Relaxed structures from a DFT study of the bcc Mo(110) / 7.1 B atoms per nm² / bcc Mo(110) junction

They can include metastable forms and reference structures, such as a clean host or a free molecule. Learned potentials proposed many of the starting structures, and made any amorphous part.

The stack (B4Mo79), relaxed in r2SCAN under constraints:
83
Lattice="7.7178 0 0 2.5726 7.2764 0 0 0 34" pbc="T T F"
Mo 3.859 0 6.5
Mo 1.286 0.91 6.5
Mo 6.431 1.819 6.5
Mo 3.859 2.729 6.5
Mo 1.286 3.638 6.5
Mo 6.431 4.548 6.5
Mo 3.859 5.457 6.5
Mo 9.004 6.367 6.5
Mo 0 0 8.728
Mo 5.145 0.91 8.728
Mo 2.573 1.819 8.728
Mo 7.718 2.729 8.728
Mo 5.145 3.638 8.728
Mo 2.573 4.548 8.728
Mo 7.718 5.457 8.728
Mo 5.145 6.367 8.728
Mo 3.861 0.004 10.957
Mo 1.279 0.917 10.957
Mo 6.435 1.81 10.958
Mo 3.857 2.724 10.959
Mo 8.997 3.637 10.953
Mo 6.433 4.543 10.954
Mo 3.859 5.457 10.955
Mo 9 6.372 10.958
Mo 5.153 6.393 13.139
Mo 7.705 0.003 13.206
Mo 5.144 0.912 13.218
Mo 2.569 1.824 13.207
Mo 7.713 2.726 13.217
Mo 5.165 3.6 13.153
Mo 2.55 4.533 13.156
Mo 7.724 5.472 13.189
Mo 3.926 5.268 15.222
Mo 6.399 4.677 15.33
Mo 1.293 0.806 15.431
Mo 3.856 0.029 15.471
Mo 6.412 1.878 15.521
Mo 3.824 2.688 15.471
Mo 8.992 3.666 15.497
Mo 9 6.414 15.513
B 3.154 6.438 16.701
B 7.196 3.494 16.924
B 8.204 2.196 16.954
Mo 4.981 0.95 17.79
Mo 2.515 1.914 17.797
Mo 5.133 3.68 17.765
Mo 2.57 4.647 17.779
Mo 7.689 5.481 17.79
Mo 5.076 6.413 17.756
Mo 7.516 0.459 18.027
B 7.6 2.918 18.489
Mo 3.807 2.831 20.046
Mo 6.374 4.628 20.047
Mo 3.803 5.569 20.039
Mo 3.806 0.087 20.053
Mo 1.271 1.034 20.113
Mo 6.339 1.931 20.119
Mo 8.97 3.753 20.107
Mo 8.929 6.449 20.089
Mo 7.66 0.102 22.303
Mo 5.076 1.005 22.318
Mo 2.53 1.921 22.31
Mo 7.663 2.833 22.315
Mo 5.084 3.749 22.291
Mo 2.533 4.649 22.31
Mo 7.66 5.56 22.302
Mo 5.092 6.462 22.278
Mo 3.804 0.103 24.528
Mo 1.231 1.012 24.528
Mo 6.376 1.922 24.528
Mo 3.804 2.831 24.528
Mo 8.949 3.741 24.528
Mo 6.376 4.65 24.528
Mo 3.804 5.56 24.528
Mo 8.949 6.47 24.528
Mo 7.662 0.103 26.756
Mo 5.09 1.012 26.756
Mo 2.517 1.922 26.756
Mo 7.662 2.831 26.756
Mo 5.09 3.741 26.756
Mo 2.517 4.65 26.756
Mo 7.662 5.56 26.756
Mo 5.09 6.47 26.756

The stack (B4Mo79), relaxed in r2SCAN under constraints:
83
Lattice="7.7178 0 0 2.5726 7.2764 0 0 0 34" pbc="T T F"
Mo 3.859 0 6.5
Mo 1.286 0.91 6.5
Mo 6.431 1.819 6.5
Mo 3.859 2.729 6.5
Mo 1.286 3.638 6.5
Mo 6.431 4.548 6.5
Mo 3.859 5.457 6.5
Mo 9.004 6.367 6.5
Mo 0 0 8.728
Mo 5.145 0.91 8.728
Mo 2.573 1.819 8.728
Mo 7.718 2.729 8.728
Mo 5.145 3.638 8.728
Mo 2.573 4.548 8.728
Mo 7.718 5.457 8.728
Mo 5.145 6.367 8.728
Mo 9.004 6.37 10.95
Mo 3.858 0 10.955
Mo 1.29 0.909 10.961
Mo 6.427 1.822 10.964
Mo 3.855 2.733 10.955
Mo 9.001 3.639 10.958
Mo 6.433 4.54 10.956
Mo 3.856 5.456 10.962
Mo 7.718 0.013 13.165
Mo 5.136 0.923 13.179
Mo 2.581 1.832 13.195
Mo 7.718 2.723 13.201
Mo 5.134 3.632 13.197
Mo 2.572 4.55 13.19
Mo 7.725 5.457 13.172
Mo 5.159 6.344 13.162
Mo 1.386 0.767 15.293
Mo 3.906 0.01 15.423
Mo 6.387 4.557 15.356
Mo 9.038 6.428 15.351
Mo 6.413 1.86 15.519
Mo 3.803 2.732 15.452
Mo 8.94 3.658 15.49
Mo 3.819 5.427 15.474
B 8.209 1.998 16.766
B 7.807 5.528 16.918
Mo 5.582 6.031 17.617
Mo 7.659 0.143 17.773
Mo 5.096 0.873 17.772
Mo 2.39 1.867 17.77
Mo 4.776 3.563 17.775
Mo 2.342 4.764 17.778
Mo 7.367 3.507 17.935
B 7.634 5.769 18.64
B 1.869 0.047 18.79
Mo 3.714 5.678 20.039
Mo 3.681 0.179 20.062
Mo 6.212 2.041 20.083
Mo 3.663 2.927 20.098
Mo 8.85 3.931 20.132
Mo 6.246 4.751 20.198
Mo 8.895 6.635 20.207
Mo 1.008 1.299 20.261
Mo 7.551 0.247 22.393
Mo 4.966 1.16 22.365
Mo 2.408 2.069 22.361
Mo 7.524 3 22.392
Mo 4.958 3.878 22.362
Mo 2.405 4.788 22.374
Mo 7.54 5.714 22.382
Mo 4.963 6.618 22.354
Mo 3.681 0.25 24.595
Mo 1.109 1.16 24.595
Mo 6.254 2.069 24.595
Mo 3.681 2.979 24.595
Mo 8.827 3.888 24.595
Mo 6.254 4.798 24.595
Mo 3.681 5.707 24.595
Mo 8.827 6.617 24.595
Mo 7.54 0.25 26.823
Mo 4.968 1.16 26.823
Mo 2.395 2.069 26.823
Mo 7.54 2.979 26.823
Mo 4.968 3.888 26.823
Mo 2.395 4.798 26.823
Mo 7.54 5.707 26.823
Mo 4.968 6.617 26.823

One of the parted halves (B4Mo47), relaxed in r2SCAN with the first 16 atoms held:
51
Lattice="7.7178 0 0 2.5726 7.2764 0 0 0 34" pbc="T T F"
Mo 3.859 0 6.5
Mo 1.286 0.91 6.5
Mo 6.431 1.819 6.5
Mo 3.859 2.729 6.5
Mo 1.286 3.638 6.5
Mo 6.431 4.548 6.5
Mo 3.859 5.457 6.5
Mo 9.004 6.367 6.5
Mo 0 0 8.728
Mo 5.145 0.91 8.728
Mo 2.573 1.819 8.728
Mo 7.718 2.729 8.728
Mo 5.145 3.638 8.728
Mo 2.573 4.548 8.728
Mo 7.718 5.457 8.728
Mo 5.145 6.367 8.728
Mo 3.858 2.73 10.948
Mo 1.28 0.911 10.968
Mo 6.432 1.815 10.955
Mo 8.999 3.639 10.968
Mo 6.435 4.544 10.96
Mo 3.858 5.457 10.957
Mo 9.008 6.367 10.951
Mo 6.43 7.27 10.963
Mo 0.006 0.007 13.188
Mo 5.149 0.908 13.156
Mo 2.551 1.811 13.187
Mo 7.729 2.738 13.228
Mo 5.165 3.634 13.158
Mo 2.559 4.538 13.169
Mo 7.718 5.445 13.201
Mo 5.16 6.366 13.184
Mo 3.839 2.69 15.303
Mo 3.926 5.408 15.324
Mo 3.854 0.002 15.432
Mo 6.39 1.854 15.404
Mo 9.023 6.411 15.362
Mo 1.226 0.865 15.536
Mo 1.325 3.655 15.54
Mo 6.461 4.549 15.52
B 7.12 0.477 17.242
Mo 5.032 0.992 17.541
Mo 2.59 1.856 17.609
Mo 7.587 2.713 17.638
Mo 4.442 3.64 17.649
Mo 8.058 5.582 17.604
Mo 2.897 5.781 17.63
Mo 5.312 6.425 17.652
B 0.927 0.587 17.992
B 1.801 3.863 17.994
B 6.322 4.475 18.009

One of the parted halves (B4Mo39), relaxed in r2SCAN with the first 16 atoms held:
43
Lattice="7.7178 0 0 2.5726 7.2764 0 0 0 34" pbc="T T F"
Mo 1.358 0.809 24.442
Mo 6.503 1.718 24.442
Mo 3.931 2.628 24.442
Mo 1.358 3.537 24.442
Mo 6.503 4.447 24.442
Mo 3.931 5.357 24.442
Mo 9.076 6.266 24.442
Mo 6.503 7.176 24.442
Mo 5.217 0.809 26.67
Mo 2.644 1.718 26.67
Mo 7.79 2.628 26.67
Mo 5.217 3.537 26.67
Mo 2.644 4.447 26.67
Mo 7.79 5.357 26.67
Mo 5.217 6.266 26.67
Mo 2.644 7.176 26.67
B 3.821 2.547 17.249
B 9.453 6.531 17.467
Mo 7.733 5.314 17.715
Mo 5.204 0.825 17.798
Mo 2.211 1.409 17.837
Mo 7.742 2.768 17.822
Mo 5.434 3.69 17.807
Mo 2.658 4.426 17.797
Mo 5.334 6.17 17.818
B 7.411 0.664 18.215
B 3.242 6.564 18.214
Mo 3.852 2.571 19.878
Mo 1.363 3.558 19.941
Mo 9.117 6.298 19.884
Mo 6.525 7.174 19.945
Mo 1.264 0.739 20.025
Mo 6.458 1.802 20.016
Mo 3.997 5.282 20.012
Mo 6.548 4.48 20.056
Mo 5.204 0.813 22.198
Mo 2.641 1.717 22.196
Mo 7.792 2.627 22.233
Mo 5.206 3.531 22.231
Mo 2.643 4.434 22.196
Mo 7.8 5.362 22.207
Mo 5.217 6.27 22.235
Mo 2.63 7.165 22.226

One of the parted halves (B4Mo47), relaxed in r2SCAN with the first 16 atoms held:
51
Lattice="7.7178 0 0 2.5726 7.2764 0 0 0 34" pbc="T T F"
Mo 3.859 0 6.5
Mo 1.286 0.91 6.5
Mo 6.431 1.819 6.5
Mo 3.859 2.729 6.5
Mo 1.286 3.638 6.5
Mo 6.431 4.548 6.5
Mo 3.859 5.457 6.5
Mo 9.004 6.367 6.5
Mo 0 0 8.728
Mo 5.145 0.91 8.728
Mo 2.573 1.819 8.728
Mo 7.718 2.729 8.728
Mo 5.145 3.638 8.728
Mo 2.573 4.548 8.728
Mo 7.718 5.457 8.728
Mo 5.145 6.367 8.728
Mo 3.857 0 10.964
Mo 1.285 0.91 10.955
Mo 6.433 1.814 10.961
Mo 3.859 2.73 10.952
Mo 9.003 3.638 10.964
Mo 6.429 4.546 10.952
Mo 3.854 5.462 10.96
Mo 9.003 6.367 10.955
Mo 7.716 0 13.198
Mo 5.142 0.902 13.181
Mo 2.562 1.813 13.203
Mo 7.722 2.727 13.182
Mo 5.143 3.638 13.157
Mo 2.563 4.549 13.182
Mo 7.725 5.464 13.203
Mo 5.144 6.373 13.181
Mo 6.393 1.869 15.382
Mo 3.851 2.725 15.412
Mo 6.434 4.551 15.412
Mo 3.891 5.407 15.382
Mo 3.856 0 15.462
Mo 1.261 0.892 15.485
Mo 9.001 3.638 15.465
Mo 9.023 6.384 15.484
B 7.23 0.687 17.188
B 3.054 6.59 17.188
Mo 5.119 0.883 17.566
Mo 7.751 2.742 17.564
Mo 5.142 3.638 17.58
Mo 2.533 4.535 17.564
Mo 5.165 6.393 17.566
Mo 2.778 1.965 17.693
Mo 7.506 5.312 17.693
B 1.078 0.764 17.886
B 9.206 6.513 17.886

One of the parted halves (Mo32), relaxed in r2SCAN with the first 16 atoms held:
32
Lattice="7.7178 0 0 2.5726 7.2764 0 0 0 34" pbc="T T F"
Mo 1.358 0.809 24.442
Mo 6.503 1.718 24.442
Mo 3.931 2.628 24.442
Mo 1.358 3.537 24.442
Mo 6.503 4.447 24.442
Mo 3.931 5.357 24.442
Mo 9.076 6.266 24.442
Mo 6.503 7.176 24.442
Mo 5.217 0.809 26.67
Mo 2.644 1.718 26.67
Mo 7.79 2.628 26.67
Mo 5.217 3.537 26.67
Mo 2.644 4.447 26.67
Mo 7.79 5.357 26.67
Mo 5.217 6.266 26.67
Mo 2.644 7.176 26.67
Mo 1.359 0.809 20.078
Mo 6.502 1.718 20.079
Mo 3.931 2.628 20.079
Mo 1.357 3.537 20.078
Mo 6.504 4.447 20.078
Mo 3.93 5.356 20.079
Mo 9.076 6.267 20.078
Mo 6.502 7.176 20.078
Mo 5.216 0.809 22.21
Mo 2.645 1.719 22.21
Mo 7.789 2.628 22.21
Mo 5.217 3.538 22.21
Mo 2.644 4.447 22.21
Mo 7.79 5.357 22.21
Mo 5.216 6.266 22.21
Mo 2.645 7.176 22.21

One of the parted halves (Mo40), relaxed in r2SCAN with the first 16 atoms held:
40
Lattice="7.7178 0 0 2.5726 7.2764 0 0 0 34" pbc="T T F"
Mo 3.859 0 6.5
Mo 1.286 0.91 6.5
Mo 6.431 1.819 6.5
Mo 3.859 2.729 6.5
Mo 1.286 3.638 6.5
Mo 6.431 4.548 6.5
Mo 3.859 5.457 6.5
Mo 9.004 6.367 6.5
Mo 0 0 8.728
Mo 5.145 0.91 8.728
Mo 2.573 1.819 8.728
Mo 7.718 2.729 8.728
Mo 5.145 3.638 8.728
Mo 2.573 4.548 8.728
Mo 7.718 5.457 8.728
Mo 5.145 6.367 8.728
Mo 3.858 -0.001 10.958
Mo 1.287 0.91 10.958
Mo 6.431 1.818 10.957
Mo 3.859 2.729 10.958
Mo 1.286 3.638 10.957
Mo 6.432 4.548 10.957
Mo 3.858 5.457 10.958
Mo 9.005 6.367 10.957
Mo 0 0 13.199
Mo 5.145 0.909 13.199
Mo 2.573 1.819 13.199
Mo 7.717 2.728 13.199
Mo 5.146 3.638 13.199
Mo 2.572 4.547 13.199
Mo 7.718 5.457 13.199
Mo 5.145 6.366 13.199
Mo 3.859 0 15.315
Mo 1.286 0.909 15.315
Mo 6.431 1.819 15.315
Mo 3.859 2.729 15.315
Mo 1.286 3.638 15.316
Mo 6.432 4.548 15.315
Mo 3.858 5.457 15.315
Mo 9.004 6.366 15.315

One of the parted halves (B4Mo39), relaxed in r2SCAN with the first 16 atoms held:
43
Lattice="7.7178 0 0 2.5726 7.2764 0 0 0 34" pbc="T T F"
Mo 1.358 0.809 24.442
Mo 6.503 1.718 24.442
Mo 3.931 2.628 24.442
Mo 1.358 3.537 24.442
Mo 6.503 4.447 24.442
Mo 3.931 5.357 24.442
Mo 9.076 6.266 24.442
Mo 6.503 7.176 24.442
Mo 5.217 0.809 26.67
Mo 2.644 1.718 26.67
Mo 7.79 2.628 26.67
Mo 5.217 3.537 26.67
Mo 2.644 4.447 26.67
Mo 7.79 5.357 26.67
Mo 5.217 6.266 26.67
Mo 2.644 7.176 26.67
B 6.616 4.527 17.251
B 0.983 0.544 17.467
Mo 2.703 1.76 17.716
Mo 5.104 0.904 17.818
Mo 7.78 2.648 17.797
Mo 5.003 3.384 17.808
Mo 2.695 4.307 17.824
Mo 8.227 5.668 17.833
Mo 5.231 6.249 17.798
B 7.196 0.511 18.217
B 3.024 6.41 18.213
Mo 1.319 0.776 19.882
Mo 1.355 3.517 19.942
Mo 6.584 4.505 19.877
Mo 6.483 7.178 19.945
Mo 6.439 1.793 20.013
Mo 3.978 5.273 20.017
Mo 9.171 6.336 20.023
Mo 3.888 2.595 20.057
Mo 5.219 0.805 22.234
Mo 2.634 1.712 22.207
Mo 7.792 2.641 22.196
Mo 5.228 3.544 22.231
Mo 2.643 4.449 22.233
Mo 7.794 5.358 22.196
Mo 5.231 6.262 22.198
Mo 2.659 7.186 22.226

One of the parted halves (B3Mo47), relaxed in r2SCAN with the first 16 atoms held:
50
Lattice="7.7178 0 0 2.5726 7.2764 0 0 0 34" pbc="T T F"
Mo 3.859 0 6.5
Mo 1.286 0.91 6.5
Mo 6.431 1.819 6.5
Mo 3.859 2.729 6.5
Mo 1.286 3.638 6.5
Mo 6.431 4.548 6.5
Mo 3.859 5.457 6.5
Mo 9.004 6.367 6.5
Mo 0 0 8.728
Mo 5.145 0.91 8.728
Mo 2.573 1.819 8.728
Mo 7.718 2.729 8.728
Mo 5.145 3.638 8.728
Mo 2.573 4.548 8.728
Mo 7.718 5.457 8.728
Mo 5.145 6.367 8.728
Mo 3.857 2.729 10.95
Mo 6.43 4.546 10.949
Mo 1.283 0.908 10.959
Mo 6.433 1.814 10.957
Mo 9.003 3.638 10.96
Mo 3.854 5.461 10.957
Mo 9.001 6.365 10.954
Mo 6.431 7.276 10.96
Mo 7.715 0 13.2
Mo 5.137 0.899 13.18
Mo 2.562 1.813 13.193
Mo 7.718 2.73 13.192
Mo 5.151 3.642 13.158
Mo 2.559 4.545 13.181
Mo 7.719 5.458 13.195
Mo 5.146 6.369 13.192
Mo 3.842 0.021 15.442
Mo 6.38 1.873 15.374
Mo 3.854 2.726 15.403
Mo 1.299 3.618 15.446
Mo 6.479 4.585 15.445
Mo 3.892 5.393 15.372
Mo 1.246 0.88 15.495
Mo 9.035 6.391 15.493
B 7.156 0.63 17.151
B 2.979 6.538 17.152
Mo 5.045 0.961 17.575
Mo 7.71 2.741 17.551
Mo 5.192 3.671 17.574
Mo 2.587 4.437 17.572
Mo 7.725 5.465 17.58
Mo 5.149 6.358 17.556
Mo 2.703 1.913 17.667
B 0.947 0.672 17.907

One of the parted halves (BMo32), relaxed in r2SCAN with the first 16 atoms held:
33
Lattice="7.7178 0 0 2.5726 7.2764 0 0 0 34" pbc="T T F"
Mo 1.358 0.809 24.442
Mo 6.503 1.718 24.442
Mo 3.931 2.628 24.442
Mo 1.358 3.537 24.442
Mo 6.503 4.447 24.442
Mo 3.931 5.357 24.442
Mo 9.076 6.266 24.442
Mo 6.503 7.176 24.442
Mo 5.217 0.809 26.67
Mo 2.644 1.718 26.67
Mo 7.79 2.628 26.67
Mo 5.217 3.537 26.67
Mo 2.644 4.447 26.67
Mo 7.79 5.357 26.67
Mo 5.217 6.266 26.67
Mo 2.644 7.176 26.67
B 2.644 7.177 18.836
Mo 6.557 1.645 19.966
Mo 3.874 5.429 19.965
Mo 1.436 0.867 20.081
Mo 3.949 2.644 20.082
Mo 1.358 3.537 20.064
Mo 6.486 4.433 20.083
Mo 8.999 6.209 20.081
Mo 6.503 7.175 20.072
Mo 5.221 0.804 22.201
Mo 2.682 1.747 22.249
Mo 7.792 2.623 22.203
Mo 5.217 3.538 22.176
Mo 2.642 4.452 22.202
Mo 7.752 5.329 22.249
Mo 5.213 6.27 22.2
Mo 2.645 7.176 22.233
